Relaxed crystal structures

V2CAs (P63/mmc), relaxed in r2SCAN:
{"group": "P6_3/mmc", "cell": {"a": 3.11, "c": 11.243}, "sites": [["V", "4f", "1/3", "2/3", 0.5915], ["C", "2a", 0, 0, 0], ["As", "2c", "1/3", "2/3", 0.25]]}

TiMoC2 (P63/mmc), relaxed in r2SCAN:
{"group": "P6_3/mmc", "cell": {"a": 3.014, "c": 10.258}, "sites": [["C", "4f", "1/3", "2/3", 0.6234], ["Ti", "2a", 0, 0, 0], ["Mo", "2c", "1/3", "2/3", 0.25]]}

VMoC2 (P63/mmc), relaxed in r2SCAN:
{"group": "P6_3/mmc", "cell": {"a": 2.959, "c": 10.137}, "sites": [["C", "4f", "1/3", "2/3", 0.6192], ["V", "2a", 0, 0, 0], ["Mo", "2c", "1/3", "2/3", 0.25]]}

ScMoC2 (P63/mmc), relaxed in r2SCAN:
{"group": "P6_3/mmc", "cell": {"a": 3.125, "c": 10.479}, "sites": [["C", "4f", "1/3", "2/3", 0.6348], ["Sc", "2a", 0, 0, 0], ["Mo", "2c", "1/3", "2/3", 0.25]]}

ScTcC2 (P63/mmc), relaxed in r2SCAN:
{"group": "P6_3/mmc", "cell": {"a": 3.036, "c": 10.686}, "sites": [["C", "4f", "1/3", "2/3", 0.6349], ["Sc", "2a", 0, 0, 0], ["Tc", "2c", "1/3", "2/3", 0.25]]}

TiWC2 (P63/mmc), relaxed in PBEsol:
{"group": "P6_3/mmc", "cell": {"a": 3, "c": 10.209}, "sites": [["C", "4f", "1/3", "2/3", 0.6232], ["Ti", "2a", 0, 0, 0], ["W", "2c", "1/3", "2/3", 0.25]]}

Ti2SiC (P63/mmc), relaxed in r2SCAN:
{"group": "P6_3/mmc", "cell": {"a": 3.046, "c": 12.805}, "sites": [["Ti", "4f", "1/3", "2/3", 0.5918], ["C", "2a", 0, 0, 0], ["Si", "2c", "1/3", "2/3", 0.25]]}

MgTi2C (P63/mmc), relaxed in PBEsol:
{"group": "P6_3/mmc", "cell": {"a": 3.073, "c": 14.824}, "sites": [["Ti", "4f", "1/3", "2/3", 0.575], ["C", "2a", 0, 0, 0], ["Mg", "2c", "1/3", "2/3", 0.25]]}

Ti2AlC (R-3m), relaxed in r2SCAN:
{"group": "R-3m", "cell": {"a": 3.056, "c": 20.656}, "sites": [["Ti", "6c", 0, 0, 0.2779], ["C", "3a", 0, 0, 0], ["Al", "3b", 0, 0, 0.5]]}

Ti2AlC (P4/nmm), relaxed in r2SCAN:
{"group": "P4/nmm", "origin": 2, "cell": {"a": 3.05, "c": 11.578}, "sites": [["Ti", "2c", 0.25, 0.25, 0.9134], ["Ti", "2c", 0.25, 0.25, 0.2752], ["C", "2c", 0.25, 0.25, 0.0971], ["Al", "2c", 0.25, 0.25, 0.5782]]}
